Relaxed surfaces of NaSiTe2 (P-421c)

Miller indices refer to the conventional cell with roughly a = 8.8 Å, c = 13.4 Å. A slab's termination, or an adsorbate's site, needn't be the most stable one. Unless it was free, the lattice is the bulk crystal's, which may come from another functional.

A (101) slab (16 Na, 16 Si and 32 Te atoms), relaxed in r2SCAN+rVV10 with the first 24 atoms held:
64
Lattice="8.7693 0 0 0 16.3478 0 0 0 29.763" pbc="T T F"
Te 6.21 0.28 12.003
Si 1.187 2.131 12.151
Te 6.944 8.903 12.289
Si 4.66 9.816 12.92
Te 6.608 4.243 13.031
Te 2.161 4.12 13.225
Te 3.241 7.694 13.198
Na 2.097 12.866 13.429
Na 6.672 12.844 13.463
Te 1.143 16.318 13.484
Na 4.405 2.251 14.386
Te 0.115 10.857 14.811
Te 4.5 11.196 14.952
Na 0.021 3.454 15.377
Te 5.528 5.736 16.279
Na 2.288 9.209 16.3
Na 6.482 9.187 16.334
Te 6.546 1.586 16.538
Te 7.626 14.359 16.565
Te 2.223 1.463 16.732
Si 0.275 12.238 16.843
Te 2.559 13.15 17.474
Si 5.571 3.575 17.612
Te 1.825 5.426 17.76
Te 0.082 15.481 7.424
Na 0.114 8.238 8.467
Te 5.555 10.476 8.9
Te 6.527 6.369 9
Na 6.564 14.094 9.099
Te 7.562 2.657 9.156
Na 2.039 13.901 9.152
Te 2.252 6.204 9.282
Si 0.247 0.56 9.404
Te 2.514 1.502 10.052
Si 5.571 8.281 10.185
Te 1.832 10.161 10.423
Si 3.199 7.977 10.669
Na 4.396 4.489 10.77
Si 4.139 11.115 10.916
Te 8.618 13.218 11.183
Na 8.719 5.742 11.335
Te 4.266 13.562 11.254
Si 8.495 15.678 11.458
Si 7.586 2.432 11.669
Si 3.202 3.274 18.094
Si 4.111 6.375 18.305
Na 4.334 16.312 18.428
Te 8.651 8.492 18.509
Te 4.234 8.835 18.58
Si 8.524 10.938 18.847
Na 0.012 1.216 18.993
Si 7.583 14.076 19.094
Te 6.217 11.893 19.341
Si 1.186 13.773 19.578
Te 6.899 4.204 19.711
Si 4.632 5.146 20.359
Te 6.636 15.849 20.481
Te 3.178 3.049 20.607
Na 6.424 8.152 20.611
Na 2.179 7.959 20.664
Te 2.142 15.685 20.763
Te 1.171 11.578 20.863
Na 4.499 13.815 21.296
Te 4.467 6.572 22.339

A (110) slab (16 Na, 16 Si and 32 Te atoms), relaxed in r2SCAN+rVV10 with the first 32 atoms held:
64
Lattice="12.4017 0 0 0 13.7968 0 0 0 26.2569" pbc="T T F"
Si 11.368 5.523 10.673
Si 7.235 12.422 10.673
Te 2.618 6.632 11.029
Te 3.583 13.531 11.029
Si 5.556 1.375 11.062
Si 0.645 8.273 11.062
Te 10.792 3.268 11.475
Te 7.81 10.167 11.475
Na 1.632 2.676 11.631
Te 4.754 3.63 11.638
Na 4.569 9.574 11.631
Te 1.447 10.528 11.638
Na 7.804 4.222 11.66
Na 10.799 11.121 11.66
Te 7.202 0.266 12.646
Te 11.401 7.165 12.646
Te 11.401 0.266 13.611
Te 7.202 7.165 13.611
Na 4.569 2.676 14.626
Te 1.447 3.63 14.619
Na 10.799 4.222 14.597
Na 1.632 9.574 14.626
Te 4.754 10.528 14.619
Na 7.804 11.121 14.597
Te 7.81 3.268 14.782
Te 10.792 10.167 14.782
Si 0.645 1.375 15.195
Te 3.583 6.632 15.228
Si 5.556 8.273 15.195
Te 2.618 13.531 15.228
Si 7.235 5.523 15.584
Si 11.368 12.422 15.584
Te 5.275 0.255 7.4
Te 0.926 7.153 7.4
Te 7.554 3.665 8.339
Te 11.049 10.563 8.339
Na 10.614 2.988 8.407
Na 7.989 9.887 8.407
Te 1.431 3.253 8.52
Na 4.444 3.698 8.488
Te 4.77 10.151 8.52
Na 1.757 10.596 8.488
Si 6.857 1.395 8.991
Si 11.745 8.293 8.991
Te 9.751 6.675 9.084
Te 8.851 13.573 9.084
Si 1.028 5.528 9.367
Si 5.172 12.426 9.367
Si 5.172 5.528 16.89
Si 1.028 12.426 16.89
Te 8.851 6.675 17.173
Te 9.751 13.573 17.173
Si 11.745 1.395 17.266
Si 6.857 8.293 17.266
Te 4.77 3.253 17.737
Te 1.431 10.151 17.737
Na 1.757 3.698 17.769
Na 4.444 10.596 17.769
Na 7.989 2.988 17.85
Te 11.049 3.665 17.918
Na 10.614 9.887 17.85
Te 7.554 10.563 17.918
Te 0.926 0.255 18.857
Te 5.275 7.153 18.857

A (211) slab (24 Na, 24 Si and 48 Te atoms), relaxed in r2SCAN+rVV10 with the first 41 atoms held:
96
Lattice="16.3478 0 0 -6.9398 17.2044 0 0 0 28.0683" pbc="T T F"
Si 3.365 9.659 11.728
Te 2.741 12.146 11.849
Na 8.189 15.743 11.864
Te -0.755 4.674 11.973
Te 13.158 1.509 12.202
Te 12.092 6.824 12.161
Te 0.786 15.305 12.234
Na 4.688 6.289 12.369
Te 1.204 8.49 12.37
Si 9.218 11.953 12.706
Te 5.433 1.638 12.979
Te 0.773 0.828 13.068
Te 5.354 9.231 13.114
Si 15.304 2.482 13.221
Na -2.247 9.024 13.162
Na 9.374 0.489 13.344
Si 13.472 5.158 13.335
Si -4.025 12.21 13.613
Te 9.773 3.568 13.823
Na 5.735 12.401 13.796
Te -4.674 14.687 13.795
Si 12.199 3.154 13.882
Te -1.599 11.959 13.949
Te 8.928 9.805 14.029
Na 2.439 3.223 14.137
Si 9.513 13.563 14.511
Na -1.223 15.126 14.643
Na 10.443 6.651 14.789
Te 7.524 14.984 14.802
Te 2.697 6.246 14.955
Te 6.66 5.159 15.136
Si 11.05 10.767 15.108
Si 15.008 3.292 15.5
Te -1.963 5.779 15.622
Na 3.485 9.376 15.636
Te 3.95 15.511 15.745
Te 7.388 0.457 15.934
Te 12.43 8.937 16.006
Te 1.514 12.347 15.974
Te 12.848 2.123 16.142
Na 9.392 17.126 16.141
Te 2.779 1.966 7.387
Te 6.781 0.928 7.58
Na 3.679 4.927 8.182
Te 3.956 10.929 8.18
Te 0.485 13.11 8.259
Te 1.508 7.804 8.492
Si 4.596 1.24 8.841
Te 5.568 7.227 9.257
Na 2.001 15.486 9.315
Si 3.674 8.787 9.458
Si 1.859 11.556 9.514
Si 7.691 1.423 9.866
Na -1.826 6.913 10.013
Te -1.857 9.913 9.997
Te 10.121 1.071 10.114
Si 0.574 9.551 10.086
Te -2.65 16.268 10.128
Na 1.61 1.558 10.187
Te 7.082 3.905 10.191
Na 6.596 9.983 10.279
Si 4.885 2.766 10.748
Na 10.419 4.106 10.918
Na -1.102 12.974 10.907
Te 2.903 4.206 11.092
Te 7.456 12.77 11.194
Si -0.568 17.165 11.33
Te 11.367 11.569 11.374
Si 4.511 5.551 16.47
Te 5.419 11.606 16.725
Te 10.13 12.459 16.766
Te 0.606 2.783 16.921
Na -2.239 11.55 16.934
Si 3.656 13.323 16.977
Na 9.303 2.684 17.142
Si 1.841 16.005 17.124
Si 7.587 5.832 17.417
Te 6.834 8.303 17.558
Te 4.292 3.367 17.734
Na 1.423 5.69 17.748
Te 10.02 5.679 17.72
Si 0.583 13.996 17.689
Te -1.829 14.497 17.717
Na 6.911 13.985 17.831
Na 9.954 8.702 17.983
Si 4.695 7.137 18.32
Te 2.658 8.498 18.558
Na 6.146 0.264 18.778
Si 6.361 4.368 18.946
Si 3.465 14.152 19.269
Te 2.866 16.656 19.333
Na 4.288 10.891 19.619
Te 7.74 2.632 19.945
Te 1.295 13.055 19.953
Te 5.259 6.017 20.504
Te 5.464 13.63 20.567

A (001) slab (8 Na, 8 Si and 16 Te atoms), relaxed in r2SCAN+rVV10:
32
Lattice="8.7693 0 0 0 8.7693 0 0 0 28.9783" pbc="T T F"
Te 6.614 0.618 7.403
Te 2.156 8.151 7.403
Na 3.883 1.696 8.375
Na 4.886 7.073 8.375
Si 7.611 0.418 9.618
Si 1.159 8.351 9.618
Te 7.779 2.628 10.834
Te 0.99 6.142 10.834
Te 2.595 0.982 11.274
Te 6.174 7.787 11.274
Si 0.331 1.176 12.441
Si 8.439 7.594 12.441
Na 2.061 4.406 13.669
Na 6.709 4.364 13.669
Te 4.575 2.247 14.277
Te 4.194 6.523 14.277
Te 0.19 2.138 14.701
Te 8.579 6.631 14.701
Na 2.324 0.021 15.309
Na 6.445 8.748 15.309
Si 4.715 3.209 16.537
Si 4.054 5.56 16.537
Te 6.98 3.403 17.704
Te 1.789 5.367 17.704
Te 3.395 1.757 18.144
Te 5.375 7.012 18.144
Si 3.226 3.966 19.36
Si 5.543 4.803 19.36
Na 8.268 2.688 20.603
Na 0.501 6.081 20.603
Te 2.229 3.766 21.575
Te 6.54 5.003 21.575

A (201) slab (24 Na, 24 Si and 48 Te atoms), relaxed in r2SCAN+rVV10 with the first 54 atoms held:
96
Lattice="8.7693 0 0 0 28.9535 0 0 0 31.5849" pbc="T T F"
Si 4.109 26.639 11.944
Si 5.571 23.743 11.98
Te 7.626 18.096 12.389
Si 3.198 23.576 12.504
Te 1.143 3.397 13.089
Si 0.275 16.116 13.2
Na 4.405 5.833 13.378
Na 2.288 13.049 13.449
Na 6.482 13.037 13.489
Te 2.559 17.16 13.578
Na 4.364 20.253 13.56
Na 8.749 21.784 13.847
Te 6.944 24.877 13.829
Na 2.097 0.046 13.918
Na 6.672 0.034 13.957
Na 0.021 7.25 14.028
Si 4.66 25.92 14.206
Te 5.528 9.686 14.318
Si 7.582 18.461 14.902
Te 3.241 23.941 15.017
Si 1.187 18.294 15.427
Si 8.494 15.397 15.462
Te 6.546 5.74 15.628
Te 8.654 12.953 15.708
Te 6.608 20.561 15.738
Te 2.223 5.67 15.847
Te 1.825 9.765 15.828
Te 6.21 16.467 15.757
Te 0.115 27.411 15.767
Te 4.5 27.774 15.818
Te 4.27 13.279 15.877
Te 2.161 20.492 15.957
Si 4.109 10.835 16.122
Si 5.571 7.938 16.158
Te 7.626 2.291 16.568
Si 3.198 7.771 16.683
Te 1.143 16.546 17.267
Si 0.275 0.312 17.379
Na 4.405 18.982 17.557
Na 2.288 26.198 17.628
Na 4.364 4.448 17.738
Na 6.482 26.186 17.667
Te 2.559 1.355 17.756
Na 8.749 5.979 18.025
Te 6.944 9.072 18.007
Na 2.097 13.195 18.096
Na 6.672 13.183 18.136
Na 0.021 20.398 18.207
Si 4.66 10.116 18.385
Te 5.528 22.835 18.496
Si 7.582 2.656 19.081
Te 3.241 8.136 19.195
Si 1.187 2.489 19.605
Si 8.494 28.546 19.641
Te 8.591 0.912 7.495
Te 7.342 4.82 8.292
Si 8.747 2.82 9.007
Te 2.321 3.791 9.26
Na 2.062 0.312 9.548
Na 6.578 28.587 9.5
Na 4.481 6.272 9.648
Te 5.494 25.493 10.133
Na 0.131 23.216 10.279
Si 7.582 5.336 10.758
Si 1.191 5.073 11.19
Si 8.388 2.255 11.364
Te 6.545 21.595 11.355
Te 6.676 7.48 11.495
Te 2.257 7.223 11.614
Te 4.292 0.137 11.654
Te 0.086 14.217 11.66
Te 2.24 21.499 11.652
Te 1.806 25.607 11.718
Te 8.639 28.769 11.703
Te 6.174 3.404 11.796
Te 1.79 22.828 19.789
Te 6.191 0.624 19.867
Te 6.624 4.733 19.933
Te 4.471 12.015 19.925
Te 8.676 26.094 19.931
Te 4.254 26.417 19.881
Te 6.641 19.009 19.971
Te 2.292 18.752 20.09
Te 2.16 4.637 20.229
Si 4.003 23.977 20.221
Si 5.575 21.159 20.395
Si 3.198 20.896 20.827
Na 4.516 3.016 21.306
Te 1.11 0.739 21.452
Na 0.097 19.96 21.937
Na 6.447 25.92 22.037
Na 2.193 26.599 22.085
Te 6.705 22.441 22.325
Si 4.362 23.412 22.578
Te 2.957 21.412 23.293
Te 4.207 25.32 24.09

A (221) slab (32 Na, 32 Si and 64 Te atoms), relaxed in r2SCAN+rVV10 with the first 80 atoms held:
128
Lattice="12.4017 0 0 6.2008 28.2817 0 0 0 30.5161" pbc="T T F"
Si 7.235 9.259 11.746
Te 9.784 17.432 11.896
Te 17.601 25.037 11.947
Te 7.81 6.883 12.034
Si 13.436 16.272 12.001
Na 7.833 20.435 11.954
Na 4.569 6.271 12.057
Si 11.757 19.041 12.224
Te 16.993 20.979 12.236
Te 10.955 21.367 12.156
Te 13.848 7.2 12.272
Te 3.583 10.263 12.337
Na 14.005 21.95 12.264
Na 10.799 7.773 12.424
Te 11.401 3.697 12.519
Si 5.556 11.857 12.729
Si 11.368 15.99 13.258
Te 8.819 24.163 13.408
Te 7.202 3.486 13.46
Te 10.792 13.614 13.547
Si 5.167 23.003 13.513
Na 10.77 27.165 13.466
Na 14.034 13.001 13.569
Si 6.845 25.771 13.736
Te 14.011 27.709 13.748
Te 7.648 28.098 13.669
Na 10.799 0.399 13.777
Te 4.754 13.931 13.785
Te 15.02 16.993 13.849
Na 7.804 14.504 13.937
Te 7.202 10.428 14.031
Si 13.046 18.587 14.241
Si 7.235 22.72 14.771
Te 3.583 2.612 14.921
Si 7.235 1.452 15.026
Na 1.632 5.614 14.979
Te 11.401 10.216 14.972
Na 4.569 19.732 15.082
Te 7.81 20.344 15.059
Si 5.556 4.22 15.249
Te 4.754 6.546 15.181
Te 10.792 6.158 15.261
Na 7.804 7.129 15.289
Te 13.848 20.661 15.297
Na 10.799 21.234 15.449
Te 15.984 23.724 15.362
Te 11.401 17.158 15.544
Si 5.556 25.318 15.754
Si 5.167 1.169 16.283
Te 2.618 9.342 16.433
Si 11.368 8.182 16.538
Na 4.569 12.345 16.491
Te 7.202 16.947 16.485
Na 14.034 26.462 16.594
Te 10.792 27.075 16.572
Te 13.848 13.277 16.694
Si 13.046 10.951 16.761
Te 7.81 12.889 16.773
Na 10.799 13.86 16.802
Te 17.156 27.392 16.81
Te 8.819 2.173 16.874
Na 7.804 27.965 16.962
Te 7.202 23.889 17.056
Si 6.845 3.767 17.266
Si 13.436 7.9 17.796
Te 3.583 16.073 17.946
Na 14.034 19.075 18.004
Te 11.401 23.677 17.997
Na 10.77 4.911 18.107
Te 1.61 5.524 18.084
Si 7.235 14.913 18.051
Te 4.754 20.008 18.206
Te 7.648 5.841 18.322
Si 5.556 17.681 18.274
Te 10.792 19.619 18.286
Na 7.804 20.591 18.314
Te 9.784 8.903 18.387
Na 4.598 6.414 18.474
Te 5.2 2.338 18.569
Si 11.757 10.497 18.779
Te 1.078 4.596 7.478
Te 2.182 0.611 8.15
Te 9.873 3.879 8.897
Te 5.285 11.565 8.911
Na 8.056 7.303 8.965
Te 11.131 7.843 8.97
Si 1.267 2.617 9.121
Te 4.823 7.511 9.146
Si 11.846 5.491 9.166
Na 1.813 7.817 9.169
Si 11.472 2.438 10.239
Te 8.865 10.705 10.445
Te 13.349 18.292 10.43
Te 10.554 0.162 10.529
Si 5.175 9.547 10.473
Na 10.63 14.011 10.485
Na 7.246 27.497 10.536
Te 7.567 14.673 10.572
Si 6.87 12.316 10.712
Te 13.836 14.242 10.668
Na 4.448 14.629 10.702
Na 8.067 1.739 11.029
Te 2.663 3.585 11.016
Si 13.061 5.108 11.247
Na 16.807 25.04 19.067
Si 5.169 14.619 19.316
Te 14.91 22.566 19.49
Te 4.744 12.212 19.632
Si 11.285 21.659 19.582
Te 14.209 26.528 19.645
Na 7.975 12.08 19.769
Na 14.154 12.811 19.8
Si 13.068 24.344 19.803
Na 11.352 27.435 19.844
Te 11.061 12.568 19.912
Te 8.838 15.697 19.851
Te 13.349 9.034 20.076
Si 6.827 17.242 20.313
Si 13.259 21.291 20.952
Te 13.728 18.888 21.227
Na 10.54 18.916 21.338
Na 4.333 19.461 21.321
Te 9.631 22.5 21.264
Te 7.463 19.327 21.438
Te 5.26 15.748 21.594
Si 11.651 24.089 21.763
Te 10.841 26.207 22.578
Te 13.1 22.523 23.146
